Relaxed structures from a DFT study of these cases:
- a single Ag adatom on monolayer WSe2
- a 2-atom Ag cluster on monolayer WSe2
- a 3-atom Ag cluster on monolayer WSe2
- a 4-atom Ag cluster on monolayer WSe2
- a 5-atom Ag cluster on monolayer WSe2
- a 6-atom Ag cluster on monolayer WSe2

They can include metastable forms and reference structures, such as a clean host or a free molecule. Learned potentials proposed many of the starting structures, and made any amorphous part.

A slab (Ag3Se32W16, net moment 1 μB), relaxed in r2SCAN+rVV10:
51
Lattice="13.1976 0 0 6.5988 11.4295 0 0 0 21.8" pbc="T T F"
Se 1.651 0.958 2.005
Se 4.953 0.956 2.002
Se 8.246 0.955 1.977
Se 11.546 0.955 2.002
Se 3.306 3.811 2.009
Se 6.603 3.816 2.006
Se 9.897 3.811 2.004
Se 13.194 3.806 2.002
Se 4.946 6.662 1.994
Se 8.246 6.666 2.002
Se 11.543 6.664 1.998
Se 14.851 6.664 1.998
Se 6.603 9.526 1.995
Se 9.897 9.526 1.994
Se 13.196 9.529 2.002
Se 16.503 9.53 2.003
W 6.615 0.015 3.659
W 9.874 0.018 3.657
W 8.248 2.845 3.66
W 4.957 2.856 3.672
W 11.543 2.857 3.669
W 14.846 2.862 3.669
W 3.302 5.719 3.67
W 6.59 5.722 3.668
W 9.895 5.716 3.668
W 13.194 5.713 3.661
W 4.963 8.561 3.658
W 8.249 8.574 3.662
W 11.535 8.567 3.659
W 14.849 8.565 3.659
W 6.598 11.424 3.664
W 9.901 11.424 3.664
Se 4.956 0.947 5.33
Se 11.542 0.947 5.325
Se 1.651 0.952 5.326
Se 3.304 3.808 5.334
Se 6.607 3.813 5.331
Se 9.892 3.809 5.329
Se 13.194 3.81 5.332
Se 4.948 6.672 5.342
Se 8.247 6.673 5.329
Se 11.548 6.668 5.33
Se 14.845 6.664 5.325
Se 6.603 9.524 5.327
Se 9.896 9.524 5.329
Se 13.191 9.524 5.324
Se 16.509 9.524 5.323
Se 8.247 0.937 5.356
Ag 14.924 8.039 7.611
Ag 14.805 10.824 7.589
Ag 14.873 9.43 9.82

A slab (Ag3Se32W16, net moment 1 μB), relaxed in r2SCAN+rVV10:
51
Lattice="13.1976 0 0 6.5988 11.4295 0 0 0 21.8" pbc="T T F"
Se 1.639 0.958 1.987
Se 4.95 0.958 1.987
Se 8.252 0.954 2.001
Se 11.554 0.955 2.007
Se 3.292 3.81 2.002
Se 6.598 3.806 1.991
Se 9.903 3.814 2.007
Se 13.201 3.812 2.011
Se 4.944 6.665 1.995
Se 8.254 6.669 2.001
Se 11.549 6.656 1.985
Se 14.843 6.661 2.003
Se 6.603 9.529 2
Se 9.897 9.523 2.005
Se 13.203 9.521 1.989
Se 16.494 9.524 1.993
W 3.289 0.027 3.646
W 11.565 8.546 3.648
W 0.012 0.004 3.672
W 1.652 2.848 3.67
W 4.948 2.858 3.661
W 8.246 2.862 3.665
W 11.552 2.86 3.673
W 3.298 5.714 3.668
W 6.594 5.707 3.652
W 9.911 5.725 3.671
W 13.19 5.722 3.671
W 8.24 8.569 3.678
W 14.848 8.57 3.662
W 18.141 8.573 3.654
W 13.193 11.427 3.657
W 16.5 11.425 3.665
Se 4.946 0.953 5.322
Se 8.246 0.951 5.323
Se 11.548 0.952 5.336
Se 3.302 3.808 5.332
Se 6.594 3.809 5.328
Se 9.898 3.812 5.336
Se 13.202 3.812 5.337
Se 4.953 6.669 5.331
Se 8.237 6.653 5.33
Se 14.848 6.669 5.333
Se 6.583 9.524 5.334
Se 9.919 9.539 5.313
Se 13.195 9.522 5.322
Se 16.495 9.521 5.329
Se 1.659 0.935 5.358
Se 11.535 6.684 5.363
Ag 9.921 7.844 7.684
Ag 8.49 10.257 7.713
Ag 7.298 7.927 8.051

A slab (Ag3Se32W16, net moment 1 μB), relaxed in r2SCAN+rVV10:
51
Lattice="13.1976 0 0 6.5988 11.4295 0 0 0 21.8" pbc="T T F"
Se 1.655 0.952 2.007
Se 4.944 0.951 2.005
Se 8.247 0.954 2.003
Se 11.551 0.953 2.004
Se 3.298 3.805 1.997
Se 6.601 3.8 1.994
Se 9.898 3.813 1.999
Se 13.196 3.799 1.993
Se 4.944 6.67 1.986
Se 8.253 6.671 2.01
Se 11.543 6.671 2.008
Se 14.853 6.669 1.984
Se 6.606 9.527 2.005
Se 9.897 9.532 1.977
Se 13.191 9.527 2.001
Se 16.498 9.53 2.001
W 6.579 5.705 3.647
W 13.218 5.705 3.645
W 0.003 0.004 3.67
W 6.595 0.002 3.668
W 9.898 0.004 3.668
W 4.947 2.86 3.665
W 8.252 2.86 3.666
W 11.544 2.86 3.667
W 14.848 2.86 3.667
W 3.299 5.715 3.656
W 9.898 5.699 3.68
W 4.949 8.566 3.662
W 8.277 8.593 3.665
W 11.521 8.596 3.66
W 14.847 8.566 3.659
W 9.898 11.414 3.668
Se 1.654 0.955 5.334
Se 4.947 0.955 5.333
Se 8.246 0.952 5.334
Se 11.55 0.953 5.336
Se 3.3 3.814 5.329
Se 6.599 3.816 5.335
Se 9.9 3.8 5.346
Se 13.194 3.819 5.337
Se 4.944 6.664 5.325
Se 8.22 6.661 5.317
Se 11.578 6.664 5.315
Se 14.851 6.665 5.323
Se 6.603 9.523 5.329
Se 13.194 9.522 5.327
Se 16.495 9.523 5.325
Se 9.901 9.514 5.373
Ag 11.197 5.44 7.828
Ag 10.03 7.911 7.805
Ag 8.592 5.606 7.892

A slab (Ag3Se32W16, net moment 1 μB), relaxed in r2SCAN+rVV10:
51
Lattice="13.1976 0 0 6.5988 11.4295 0 0 0 21.8" pbc="T T F"
Se 1.653 0.952 2.002
Se 4.951 0.955 2.006
Se 8.242 0.955 1.993
Se 11.549 0.957 1.994
Se 3.301 3.81 2.003
Se 6.603 3.812 2.008
Se 9.895 3.808 2
Se 13.196 3.807 1.995
Se 4.956 6.657 1.979
Se 8.245 6.662 2.003
Se 11.546 6.669 2.001
Se 14.848 6.663 1.997
Se 6.601 9.522 1.995
Se 9.897 9.522 2
Se 13.196 9.529 1.995
Se 16.501 9.528 1.999
W 4.956 8.544 3.648
W 6.605 -0.001 3.67
W 9.894 0.02 3.657
W 13.194 0.002 3.662
W 4.952 2.861 3.671
W 8.253 2.852 3.669
W 11.548 2.858 3.664
W 14.843 2.859 3.666
W 3.317 5.725 3.659
W 6.591 5.718 3.67
W 9.898 5.711 3.666
W 13.193 5.705 3.66
W 8.247 8.569 3.665
W 11.548 8.576 3.663
W 14.84 8.575 3.658
W 9.899 11.426 3.668
Se 8.251 0.943 5.345
Se 1.649 0.951 5.329
Se 4.949 0.954 5.334
Se 11.548 0.955 5.328
Se 3.298 3.818 5.331
Se 6.603 3.809 5.335
Se 9.901 3.808 5.334
Se 13.195 3.808 5.332
Se 8.25 6.667 5.332
Se 11.548 6.666 5.328
Se 14.848 6.663 5.325
Se 6.592 9.52 5.322
Se 9.893 9.522 5.334
Se 13.205 9.531 5.336
Se 16.501 9.536 5.317
Se 4.933 6.676 5.353
Ag 16.62 7.408 7.579
Ag 14.744 9.518 7.618
Ag 15.626 8.379 9.807

A slab (Ag3Se32W16, net moment 1 μB), relaxed in r2SCAN+rVV10:
51
Lattice="13.1976 0 0 6.5988 11.4295 0 0 0 21.8" pbc="T T F"
Se 4.948 0.949 1.992
Se 1.649 0.953 1.999
Se 8.253 0.954 2.002
Se 11.55 0.958 2.004
Se 3.296 3.811 1.993
Se 6.606 3.803 1.995
Se 9.899 3.81 1.982
Se 13.194 3.805 2.004
Se 4.945 6.67 2.006
Se 8.258 6.665 1.995
Se 11.548 6.663 2.003
Se 14.843 6.665 2.003
Se 6.596 9.527 1.994
Se 9.9 9.526 1.992
Se 13.2 9.523 2.005
Se 16.497 9.529 2.003
W 6.596 0.005 3.664
W 9.902 0.004 3.669
W 1.653 2.856 3.665
W 4.941 2.851 3.652
W 8.27 2.866 3.664
W 11.536 2.865 3.664
W 6.605 5.711 3.656
W 9.901 5.692 3.664
W 13.196 5.709 3.669
W 16.489 5.707 3.668
W 8.25 8.582 3.653
W 11.542 8.573 3.665
W 14.851 8.57 3.67
W 18.149 8.583 3.668
W 6.602 11.428 3.666
W 9.9 11.428 3.66
Se 1.654 0.951 5.327
Se 4.946 0.953 5.328
Se 8.248 0.957 5.331
Se 11.551 0.956 5.333
Se 3.302 3.804 5.334
Se 6.601 3.804 5.326
Se 13.197 3.805 5.333
Se 4.947 6.667 5.312
Se 8.255 6.667 5.327
Se 11.544 6.665 5.332
Se 14.842 6.664 5.337
Se 6.605 9.526 5.334
Se 9.896 9.527 5.328
Se 13.195 9.526 5.327
Se 16.497 9.531 5.337
Se 9.877 3.822 5.368
Ag 8.26 4.755 7.564
Ag 5.818 6.116 7.718
Ag 7.088 5.378 9.859

A slab (Ag3Se32W16, net moment 0.9 μB), relaxed in PBEsol:
51
Lattice="13.0828 0 0 6.5414 11.33 0 0 0 21.6103" pbc="T T F"
Se 1.622 0.948 1.947
Se 4.907 0.95 1.942
Se 6.541 3.776 1.949
Se 11.445 6.596 1.946
Se 13.088 9.438 1.943
Se 8.183 0.947 1.958
Se 11.457 0.947 1.968
Se 3.26 3.775 1.962
Se 9.819 3.784 1.968
Se 13.088 3.78 1.975
Se 4.902 6.608 1.954
Se 8.184 6.614 1.967
Se 14.71 6.6 1.963
Se 6.549 9.444 1.966
Se 9.807 9.438 1.97
Se 16.354 9.442 1.951
W 0.013 0.001 3.643
W 3.261 0.026 3.613
W 1.637 2.821 3.641
W 4.906 2.833 3.624
W 8.174 2.838 3.63
W 11.452 2.835 3.643
W 3.269 5.663 3.633
W 6.536 5.659 3.621
W 9.822 5.676 3.643
W 13.072 5.673 3.642
W 11.464 8.474 3.613
W 14.718 8.496 3.625
W 17.984 8.497 3.623
W 13.078 11.328 3.619
W 16.357 11.325 3.63
W 8.169 8.494 3.655
Se 1.647 0.917 5.34
Se 4.907 0.946 5.292
Se 8.173 0.942 5.293
Se 11.447 0.942 5.311
Se 3.275 3.775 5.305
Se 6.536 3.775 5.301
Se 9.81 3.777 5.31
Se 13.088 3.78 5.314
Se 4.909 6.61 5.306
Se 8.163 6.595 5.318
Se 11.428 6.634 5.344
Se 14.719 6.613 5.305
Se 6.526 9.44 5.321
Se 13.083 9.441 5.293
Se 16.35 9.438 5.302
Se 9.84 9.46 5.29
Ag 9.848 7.775 7.604
Ag 8.405 10.182 7.612
Ag 7.245 7.858 8.001

A slab (Ag3Se32W16), relaxed in rev-vdW-DF2:
51
Lattice="13.2181 0 0 6.609 11.4472 0 0 0 21.8338" pbc="T T F"
Se 1.64 0.957 1.968
Se 4.959 0.961 1.975
Se 8.269 0.96 1.995
Se 11.573 0.96 2.001
Se 3.296 3.809 1.996
Se 6.61 3.816 1.984
Se 9.921 3.818 2.001
Se 13.228 3.821 2.009
Se 4.952 6.674 1.991
Se 8.262 6.672 1.985
Se 11.564 6.666 1.968
Se 14.86 6.673 1.996
Se 6.605 9.544 1.985
Se 9.922 9.544 1.988
Se 13.226 9.537 1.976
Se 16.523 9.539 1.984
W 11.585 8.557 3.65
W 0.016 0.001 3.676
W 3.29 0.031 3.65
W 1.652 2.839 3.68
W 4.959 2.861 3.667
W 8.258 2.871 3.675
W 11.573 2.866 3.686
W 6.607 5.716 3.667
W 9.923 5.737 3.674
W 13.198 5.734 3.68
W 16.515 5.719 3.672
W 8.256 8.583 3.66
W 14.872 8.588 3.668
W 18.168 8.588 3.667
W 13.213 11.444 3.659
W 16.529 11.44 3.673
Se 4.957 0.952 5.343
Se 8.257 0.951 5.344
Se 4.952 6.675 5.346
Se 9.926 9.548 5.312
Se 13.216 9.54 5.343
Se 1.657 0.92 5.388
Se 11.572 0.95 5.358
Se 3.307 3.811 5.352
Se 6.604 3.815 5.357
Se 9.913 3.825 5.359
Se 13.226 3.82 5.364
Se 8.265 6.683 5.353
Se 11.538 6.698 5.388
Se 14.868 6.682 5.353
Se 6.616 9.539 5.353
Se 16.52 9.537 5.356
Ag 9.838 7.729 7.611
Ag 8.337 10.31 7.622
Ag 8.837 8.861 9.793

A slab (Ag3Se32W16, net moment 1 μB), relaxed in PBEsol:
51
Lattice="13.0828 0 0 6.5414 11.33 0 0 0 21.6103" pbc="T T F"
Se 9.813 3.776 1.943
Se 1.634 0.945 1.957
Se 4.905 0.942 1.952
Se 8.18 0.946 1.961
Se 11.45 0.95 1.963
Se 3.267 3.779 1.954
Se 6.549 3.77 1.956
Se 13.079 3.772 1.963
Se 4.902 6.612 1.969
Se 8.187 6.606 1.956
Se 11.447 6.605 1.961
Se 14.715 6.607 1.964
Se 6.538 9.443 1.955
Se 9.813 9.443 1.952
Se 13.086 9.44 1.964
Se 16.355 9.445 1.964
W 3.272 -0.001 3.627
W 6.539 0.004 3.631
W 9.815 0.005 3.636
W 1.638 2.831 3.632
W 4.898 2.828 3.621
W 8.196 2.841 3.632
W 11.436 2.839 3.633
W 9.814 5.644 3.633
W 6.55 5.661 3.626
W 13.08 5.66 3.636
W 16.345 5.656 3.638
W 8.177 8.505 3.622
W 11.443 8.498 3.631
W 14.722 8.495 3.637
W 17.991 8.509 3.639
W 6.544 11.329 3.632
Se 1.639 0.942 5.303
Se 4.903 0.944 5.302
Se 8.176 0.948 5.307
Se 11.451 0.947 5.308
Se 3.272 3.769 5.31
Se 6.547 3.773 5.305
Se 9.787 3.791 5.345
Se 13.082 3.772 5.308
Se 4.906 6.608 5.29
Se 8.183 6.605 5.306
Se 11.444 6.608 5.307
Se 14.711 6.606 5.312
Se 6.549 9.445 5.31
Se 9.81 9.445 5.303
Se 13.08 9.443 5.303
Se 16.352 9.45 5.312
Ag 8.179 4.722 7.501
Ag 5.756 6.071 7.655
Ag 7.014 5.339 9.794

A slab (Ag3Se32W16, net moment 1 μB), relaxed in rev-vdW-DF2:
51
Lattice="13.2181 0 0 6.609 11.4472 0 0 0 21.8338" pbc="T T F"
Se 1.651 0.954 1.989
Se 4.956 0.952 1.983
Se 8.265 0.955 1.992
Se 11.567 0.958 1.993
Se 3.301 3.816 1.983
Se 6.616 3.808 1.983
Se 9.914 3.816 1.973
Se 13.215 3.813 1.993
Se 4.953 6.68 1.996
Se 8.271 6.675 1.983
Se 11.566 6.674 1.992
Se 14.867 6.676 1.992
Se 6.607 9.542 1.984
Se 9.915 9.541 1.983
Se 13.22 9.538 1.995
Se 16.522 9.543 1.992
W 0.002 -0.001 3.671
W 3.306 -0.001 3.667
W 6.607 0.004 3.671
W 9.916 0.004 3.675
W 1.655 2.861 3.671
W 4.95 2.858 3.659
W 8.279 2.869 3.67
W 11.555 2.868 3.669
W 6.62 5.718 3.661
W 9.915 5.705 3.671
W 13.216 5.72 3.675
W 16.512 5.715 3.673
W 8.261 8.592 3.66
W 11.561 8.585 3.671
W 14.874 8.584 3.676
W 18.176 8.598 3.673
Se 6.617 3.812 5.348
Se 4.957 6.676 5.328
Se 8.268 6.672 5.349
Se 1.655 0.952 5.35
Se 4.954 0.956 5.35
Se 8.261 0.958 5.354
Se 11.568 0.958 5.355
Se 3.306 3.81 5.356
Se 9.895 3.826 5.384
Se 13.216 3.811 5.355
Se 11.562 6.676 5.354
Se 14.865 6.675 5.359
Se 6.615 9.541 5.356
Se 9.911 9.541 5.351
Se 13.216 9.541 5.35
Se 16.522 9.545 5.359
Ag 8.149 4.846 7.651
Ag 5.658 6.224 7.814
Ag 6.935 5.457 9.965

A slab (Ag4Se32W16), relaxed in r2SCAN+rVV10:
52
Lattice="13.1976 0 0 6.5988 11.4295 0 0 0 21.8" pbc="T T F"
Se 1.648 0.949 2.002
Se 11.541 0.948 2.005
Se 4.95 0.957 1.997
Se 8.252 0.955 2
Se 3.299 3.806 1.992
Se 6.598 3.813 2.003
Se 9.896 3.818 2.006
Se 13.197 3.803 1.988
Se 4.957 6.67 2
Se 8.255 6.666 2.009
Se 11.544 6.662 2.015
Se 14.851 6.666 1.997
Se 6.599 9.522 2.01
Se 9.893 9.526 2
Se 13.199 9.535 1.98
Se 16.5 9.529 1.998
W 11.561 8.586 3.648
W 14.839 8.588 3.65
W 3.301 0.002 3.664
W 6.599 0.001 3.657
W 13.193 0.001 3.669
W 4.943 2.858 3.663
W 8.245 2.859 3.665
W 11.546 2.858 3.659
W 14.845 2.859 3.661
W 3.311 5.705 3.655
W 6.602 5.715 3.669
W 9.89 5.71 3.684
W 13.203 5.695 3.659
W 8.25 8.567 3.673
W 18.138 8.569 3.668
W 16.488 11.425 3.671
Se 1.651 0.953 5.33
Se 4.95 0.954 5.327
Se 8.241 0.957 5.331
Se 11.545 0.954 5.33
Se 3.296 3.81 5.334
Se 6.596 3.809 5.33
Se 9.896 3.801 5.337
Se 13.203 3.804 5.324
Se 4.949 6.663 5.333
Se 8.243 6.668 5.342
Se 11.567 6.683 5.332
Se 14.864 6.662 5.316
Se 6.595 9.525 5.332
Se 9.909 9.526 5.324
Se 13.201 9.528 5.326
Se 16.477 9.518 5.343
Ag 12.948 7.193 7.593
Ag 15.036 8.944 7.8
Ag 13.838 4.601 7.88
Ag 14.906 6.649 9.239

A slab (Ag4Se32W16), relaxed in r2SCAN+rVV10:
52
Lattice="13.1976 0 0 6.5988 11.4295 0 0 0 21.8" pbc="T T F"
Se 8.252 0.949 2.003
Se 1.66 0.954 1.994
Se 4.949 0.951 2.002
Se 11.539 0.955 2
Se 3.303 3.811 1.993
Se 6.597 3.804 2.005
Se 9.896 3.81 1.991
Se 13.198 3.812 2
Se 4.948 6.665 2.007
Se 8.249 6.668 2.005
Se 11.544 6.669 1.996
Se 14.854 6.671 1.999
Se 6.601 9.516 1.997
Se 9.899 9.527 2.002
Se 13.198 9.522 2.002
Se 16.497 9.53 2.004
W 0.003 0.003 3.641
W 1.661 2.856 3.657
W 4.941 2.852 3.665
W 8.253 2.853 3.662
W 11.534 2.861 3.659
W 3.295 5.708 3.667
W 6.598 5.711 3.668
W 9.9 5.709 3.663
W 13.196 5.731 3.657
W 8.25 8.573 3.668
W 11.545 8.57 3.664
W 14.849 8.575 3.666
W 18.144 8.574 3.667
W 9.901 11.428 3.669
W 13.198 11.425 3.664
W 16.493 11.428 3.674
Se 4.953 0.947 5.334
Se 1.636 0.954 5.33
Se 8.244 0.951 5.334
Se 11.567 0.955 5.332
Se 3.293 3.802 5.338
Se 6.599 3.805 5.329
Se 9.902 3.807 5.334
Se 13.198 3.83 5.317
Se 4.949 6.666 5.331
Se 8.249 6.665 5.331
Se 11.546 6.668 5.332
Se 14.847 6.671 5.333
Se 6.599 9.534 5.321
Se 9.9 9.523 5.333
Se 13.196 9.524 5.33
Se 16.497 9.521 5.334
Ag 13.149 1.88 7.538
Ag 2.262 3.317 7.891
Ag 10.916 3.451 7.902
Ag 13.198 3.825 9.279

A slab (Ag4Se32W16), relaxed in r2SCAN+rVV10:
52
Lattice="13.1976 0 0 6.5988 11.4295 0 0 0 21.8" pbc="T T F"
Se 1.659 0.952 2.025
Se 4.942 0.95 2.019
Se 8.25 0.953 2
Se 11.547 0.954 2.001
Se 3.296 3.812 1.981
Se 6.595 3.805 2
Se 9.9 3.807 2.004
Se 13.203 3.804 2.006
Se 4.952 6.671 1.988
Se 8.248 6.665 1.996
Se 11.55 6.665 1.999
Se 14.842 6.671 1.99
Se 6.601 9.526 1.994
Se 9.899 9.53 1.997
Se 13.194 9.525 1.994
Se 16.496 9.529 1.994
W 16.497 5.719 3.646
W 9.898 0.001 3.666
W 1.667 2.874 3.671
W 4.931 2.874 3.661
W 8.248 2.854 3.667
W 11.549 2.854 3.671
W 6.595 5.715 3.66
W 9.898 5.715 3.665
W 13.202 5.714 3.664
W 8.249 8.569 3.657
W 11.547 8.571 3.661
W 14.847 8.575 3.657
W 18.145 8.574 3.656
W 9.902 11.41 3.693
W 13.21 11.422 3.664
W 19.783 11.422 3.665
Se 1.63 0.949 5.341
Se 4.973 0.957 5.337
Se 8.251 0.952 5.334
Se 11.543 0.95 5.335
Se 3.302 3.837 5.325
Se 6.592 3.812 5.33
Se 9.897 3.812 5.332
Se 13.204 3.812 5.337
Se 4.945 6.67 5.321
Se 8.244 6.664 5.327
Se 11.551 6.665 5.33
Se 14.853 6.671 5.323
Se 6.595 9.518 5.33
Se 9.899 9.499 5.329
Se 13.2 9.522 5.334
Se 16.497 9.522 5.325
Ag 2.086 0.921 8.032
Ag 4.694 1.128 8.111
Ag 3.207 3.383 8.122
Ag 10.195 10.097 8.059

A slab (Ag4Se32W16), relaxed in r2SCAN+rVV10:
52
Lattice="13.1976 0 0 6.5988 11.4295 0 0 0 21.8" pbc="T T F"
Se 1.649 0.956 1.995
Se 4.95 0.955 1.991
Se 8.243 0.955 1.996
Se 11.546 0.957 1.987
Se 3.3 3.813 2.002
Se 6.596 3.813 2.008
Se 9.896 3.812 2.002
Se 13.194 3.807 1.996
Se 4.948 6.667 2.01
Se 8.246 6.671 2.008
Se 11.552 6.661 1.995
Se 14.849 6.662 1.999
Se 6.599 9.524 2.024
Se 9.902 9.515 1.976
Se 13.203 9.524 1.992
Se 16.498 9.52 2
W 11.553 8.572 3.65
W 9.906 11.409 3.643
W 9.896 0.003 3.653
W 13.188 0.021 3.667
W 4.943 2.854 3.667
W 8.249 2.857 3.667
W 11.547 2.854 3.666
W 14.845 2.866 3.662
W 3.299 5.714 3.672
W 6.596 5.717 3.675
W 9.9 5.717 3.667
W 13.201 5.712 3.661
W 8.273 8.58 3.668
W 14.847 8.568 3.662
W 18.133 8.565 3.678
W 13.192 11.427 3.66
Se 4.938 0.939 5.33
Se 8.243 0.948 5.326
Se 1.662 0.962 5.325
Se 11.54 0.96 5.329
Se 3.297 3.806 5.336
Se 6.597 3.804 5.333
Se 9.899 3.811 5.335
Se 13.197 3.8 5.343
Se 4.945 6.661 5.342
Se 8.255 6.671 5.335
Se 11.554 6.672 5.326
Se 14.844 6.667 5.333
Se 6.599 9.532 5.334
Se 9.923 9.529 5.323
Se 13.197 9.523 5.325
Se 16.485 9.53 5.332
Ag 7.162 10.584 7.677
Ag 12.819 1.725 7.794
Ag 9.879 10.475 7.946
Ag 1.795 0.906 9.179

A slab (Ag4Se32W16), relaxed in r2SCAN+rVV10:
52
Lattice="13.1976 0 0 6.5988 11.4295 0 0 0 21.8" pbc="T T F"
Se 1.645 0.953 2.006
Se 4.945 0.954 2
Se 8.243 0.954 1.987
Se 11.548 0.954 2.021
Se 3.296 3.811 2.007
Se 6.596 3.815 1.998
Se 9.903 3.809 2.001
Se 13.194 3.808 2.009
Se 4.948 6.667 1.992
Se 8.252 6.663 1.994
Se 11.551 6.667 2.001
Se 14.846 6.663 2
Se 6.609 9.523 1.978
Se 9.904 9.524 1.996
Se 13.197 9.527 1.994
Se 16.496 9.524 1.994
W 4.969 8.573 3.647
W 6.6 0.002 3.661
W 9.876 0 3.664
W 4.95 2.858 3.666
W 8.246 2.859 3.655
W 11.546 2.871 3.68
W 14.844 2.859 3.674
W 6.598 5.722 3.662
W 9.901 5.715 3.664
W 13.198 5.714 3.67
W 16.498 5.722 3.666
W 8.252 8.568 3.654
W 11.552 8.573 3.663
W 14.839 8.569 3.659
W 6.603 11.405 3.664
W 9.898 11.426 3.666
Se 1.649 0.946 5.331
Se 11.543 0.943 5.335
Se 4.948 0.952 5.332
Se 8.236 0.953 5.326
Se 3.303 3.814 5.332
Se 6.599 3.816 5.328
Se 9.889 3.816 5.336
Se 13.201 3.816 5.342
Se 4.955 6.684 5.336
Se 8.25 6.668 5.329
Se 11.548 6.67 5.332
Se 14.848 6.67 5.333
Se 6.608 9.503 5.326
Se 9.9 9.521 5.328
Se 13.206 9.53 5.339
Se 16.491 9.511 5.324
Ag 17.577 11.285 7.675
Ag 14.856 10.983 7.787
Ag 5.622 8.855 7.874
Ag 16.543 9.41 9.188

A slab (Ag4Se32W16), relaxed in PBEsol:
52
Lattice="13.0828 0 0 6.5414 11.33 0 0 0 21.6103" pbc="T T F"
Se 3.268 3.776 1.945
Se 4.909 6.611 1.945
Se 14.713 6.611 1.947
Se 16.352 9.446 1.949
Se 1.648 0.943 1.992
Se 4.896 0.942 1.986
Se 8.175 0.945 1.957
Se 11.449 0.945 1.958
Se 6.535 3.77 1.96
Se 9.813 3.774 1.961
Se 13.091 3.769 1.965
Se 8.176 6.608 1.955
Se 11.449 6.609 1.958
Se 6.546 9.444 1.953
Se 13.077 9.443 1.953
Se 9.813 9.452 1.963
W 9.812 0.001 3.629
W 4.89 2.85 3.636
W 8.176 2.83 3.633
W 11.448 2.83 3.635
W 1.652 2.85 3.644
W 6.537 5.664 3.626
W 9.812 5.665 3.63
W 13.087 5.664 3.629
W 16.353 5.67 3.613
W 8.176 8.495 3.626
W 11.447 8.496 3.631
W 14.718 8.5 3.621
W 17.987 8.5 3.62
W 13.095 11.322 3.634
W 19.61 11.322 3.635
W 9.816 11.311 3.673
Se 1.609 0.943 5.322
Se 4.937 0.949 5.321
Se 8.183 0.943 5.307
Se 11.439 0.943 5.309
Se 3.273 3.808 5.309
Se 6.538 3.78 5.307
Se 9.811 3.779 5.305
Se 13.085 3.781 5.312
Se 4.902 6.614 5.294
Se 8.172 6.604 5.302
Se 11.451 6.605 5.304
Se 14.723 6.615 5.296
Se 6.534 9.433 5.306
Se 9.813 9.411 5.314
Se 13.089 9.436 5.309
Se 16.353 9.439 5.297
Ag 2.077 0.95 7.945
Ag 4.679 1.099 8.039
Ag 10.073 10.01 7.995
Ag 3.25 3.369 8.064

A slab (Ag4Se32W16), relaxed in rev-vdW-DF2:
52
Lattice="13.2181 0 0 6.609 11.4472 0 0 0 21.8338" pbc="T T F"
Se 1.653 0.953 2.013
Se 4.958 0.953 1.986
Se 8.263 0.954 1.991
Se 11.566 0.952 1.996
Se 3.303 3.824 1.969
Se 6.61 3.815 1.985
Se 9.914 3.812 1.996
Se 13.219 3.813 1.993
Se 4.959 6.682 1.984
Se 8.259 6.673 1.988
Se 11.567 6.675 1.99
Se 14.868 6.681 1.984
Se 6.608 9.542 1.989
Se 9.916 9.534 1.979
Se 13.215 9.538 1.983
Se 16.521 9.544 1.989
W 9.913 0.001 3.676
W 1.668 2.883 3.669
W 4.944 2.874 3.658
W 8.257 2.859 3.673
W 11.566 2.858 3.678
W 3.306 5.728 3.659
W 6.604 5.721 3.669
W 9.913 5.724 3.672
W 13.221 5.724 3.671
W 8.262 8.582 3.663
W 11.565 8.585 3.669
W 14.868 8.588 3.666
W 18.173 8.588 3.668
W 9.928 11.429 3.673
W 13.222 11.441 3.667
W 19.812 11.437 3.682
Se 1.657 0.957 5.343
Se 3.317 3.833 5.349
Se 4.954 6.68 5.349
Se 14.874 6.681 5.349
Se 4.968 0.958 5.351
Se 8.257 0.953 5.356
Se 11.558 0.954 5.363
Se 6.595 3.813 5.354
Se 9.91 3.816 5.355
Se 13.223 3.819 5.354
Se 8.257 6.675 5.352
Se 11.568 6.676 5.354
Se 6.607 9.529 5.357
Se 9.92 9.527 5.351
Se 13.215 9.54 5.359
Se 16.52 9.537 5.353
Ag 2.803 1.05 7.7
Ag 10.897 10.2 8.006
Ag 4.151 3.409 8.106
Ag 4.891 1.079 9.298

A slab (Ag4Se32W16), relaxed in PBEsol:
52
Lattice="13.0828 0 0 6.5414 11.33 0 0 0 21.6103" pbc="T T F"
Se 11.445 0.949 1.948
Se 9.816 9.432 1.938
Se 1.635 0.947 1.958
Se 4.906 0.945 1.951
Se 8.171 0.944 1.956
Se 3.272 3.779 1.96
Se 6.538 3.78 1.965
Se 9.811 3.779 1.96
Se 13.079 3.773 1.953
Se 4.906 6.612 1.967
Se 8.174 6.614 1.967
Se 11.45 6.604 1.955
Se 14.72 6.605 1.959
Se 6.542 9.442 1.987
Se 13.088 9.441 1.952
Se 16.357 9.439 1.961
W 9.81 0.003 3.623
W 13.072 0.022 3.637
W 4.9 2.828 3.633
W 8.176 2.831 3.632
W 11.447 2.83 3.632
W 14.714 2.842 3.63
W 3.271 5.665 3.637
W 6.538 5.667 3.641
W 9.815 5.667 3.633
W 13.084 5.66 3.629
W 8.202 8.505 3.637
W 11.452 8.497 3.62
W 14.719 8.494 3.63
W 17.976 8.492 3.648
W 9.82 11.31 3.614
W 13.077 11.327 3.629
Se 4.893 0.93 5.309
Se 8.171 0.941 5.302
Se 1.647 0.955 5.307
Se 11.441 0.957 5.309
Se 3.269 3.776 5.308
Se 6.539 3.771 5.306
Se 9.811 3.778 5.307
Se 13.082 3.765 5.321
Se 4.901 6.601 5.317
Se 8.182 6.609 5.308
Se 11.453 6.61 5.302
Se 14.715 6.608 5.306
Se 6.545 9.449 5.309
Se 9.838 9.449 5.306
Se 13.084 9.439 5.301
Se 16.342 9.447 5.309
Ag 7.165 10.503 7.576
Ag 12.732 1.709 7.7
Ag 9.866 10.519 7.835
Ag 1.756 0.894 9.171
